Relaxed surfaces of Zr2N (I41/amd)

Miller indices refer to the conventional cell with roughly a = 4.5 Å, c = 9.6 Å. A slab's termination, or an adsorbate's site, needn't be the most stable one. Unless it was free, the lattice is the bulk crystal's, which may come from another functional.

A (001) slab (4 N and 8 Zr atoms), relaxed in RPBE:
12
Lattice="4.5569 0 0 0 4.5569 0 0 0 22.6061" pbc="T T F"
N 0 2.278 7.575
Zr 0 0 7.744
Zr 2.278 2.278 7.907
Zr 0 2.278 9.98
N 2.278 2.278 10.125
Zr 2.278 0 10.219
Zr 2.278 2.278 12.387
N 2.278 0 12.481
Zr 0 0 12.626
Zr 2.278 0 14.699
Zr 0 2.278 14.862
N 0 0 15.031

A (001) slab with H added as an adsorbate (1 H, 8 N and 16 Zr atoms), relaxed in RPBE with the first 12 atoms held:
25
Lattice="4.5569 4.5569 0 -4.5569 4.5569 0 0 0 22.6061" pbc="T T F"
N 0 2.278 6.325
N 0 6.835 6.325
Zr 0 0 6.494
Zr 0 4.557 6.494
Zr -2.278 2.278 6.657
Zr 2.278 2.278 6.657
Zr 0 2.278 8.73
Zr 0 6.835 8.73
N -2.278 2.278 8.875
N 2.278 2.278 8.875
Zr -2.278 4.557 8.969
Zr 2.278 4.557 8.969
Zr 2.278 6.834 11.068
Zr -2.278 6.826 11.167
N -2.278 4.511 11.268
N 2.278 4.595 11.26
Zr 0.003 0.004 11.401
Zr -0.003 4.561 11.401
Zr -2.278 4.355 13.48
Zr 2.278 4.816 13.457
Zr 0.335 2.277 13.735
N 0.024 4.542 13.746
N 4.533 4.542 13.746
Zr -0.335 6.834 13.735
H -2.278 6.164 14.563

A (001) slab with H added as an adsorbate (1 H, 8 N and 16 Zr atoms), relaxed in RPBE with the first 12 atoms held:
25
Lattice="4.5569 4.5569 0 -4.5569 4.5569 0 0 0 22.6061" pbc="T T F"
N 0 2.278 6.325
N 0 6.835 6.325
Zr 0 0 6.494
Zr 0 4.557 6.494
Zr -2.278 2.278 6.657
Zr 2.278 2.278 6.657
Zr 0 2.278 8.73
Zr 0 6.835 8.73
N -2.278 2.278 8.875
N 2.278 2.278 8.875
Zr -2.278 4.557 8.969
Zr 2.278 4.557 8.969
Zr -2.278 2.278 11.141
Zr 2.278 2.278 11.125
N -2.278 4.563 11.228
N 2.278 4.551 11.228
Zr 0 0 11.371
Zr 0 4.557 11.371
Zr 2.278 4.516 13.442
Zr -2.278 4.598 13.442
H -2.278 2.278 13.523
Zr -0.003 2.278 13.588
Zr 0.003 6.835 13.588
N 0 0 13.785
N 0 4.557 13.785

A (001) slab with H added as an adsorbate (1 H, 8 N and 16 Zr atoms), relaxed in RPBE with the first 12 atoms held:
25
Lattice="4.5569 4.5569 0 -4.5569 4.5569 0 0 0 22.6061" pbc="T T F"
N 0 2.278 6.325
N 0 6.835 6.325
Zr 0 0 6.494
Zr 0 4.557 6.494
Zr -2.278 2.278 6.657
Zr 2.278 2.278 6.657
Zr 0 2.278 8.73
Zr 0 6.835 8.73
N -2.278 2.278 8.875
N 2.278 2.278 8.875
Zr -2.278 4.557 8.969
Zr 2.278 4.557 8.969
Zr -2.275 6.835 11.11
Zr 2.274 6.835 11.132
N -2.279 4.555 11.238
N 2.278 4.559 11.238
Zr 0.001 0.002 11.39
Zr 0.001 4.555 11.39
Zr 2.279 4.531 13.449
Zr -2.278 4.583 13.449
Zr -0.016 2.278 13.613
Zr 0.013 6.835 13.614
N 0.001 0.003 13.799
N 0.001 4.554 13.799
H -2.259 6.835 14.209
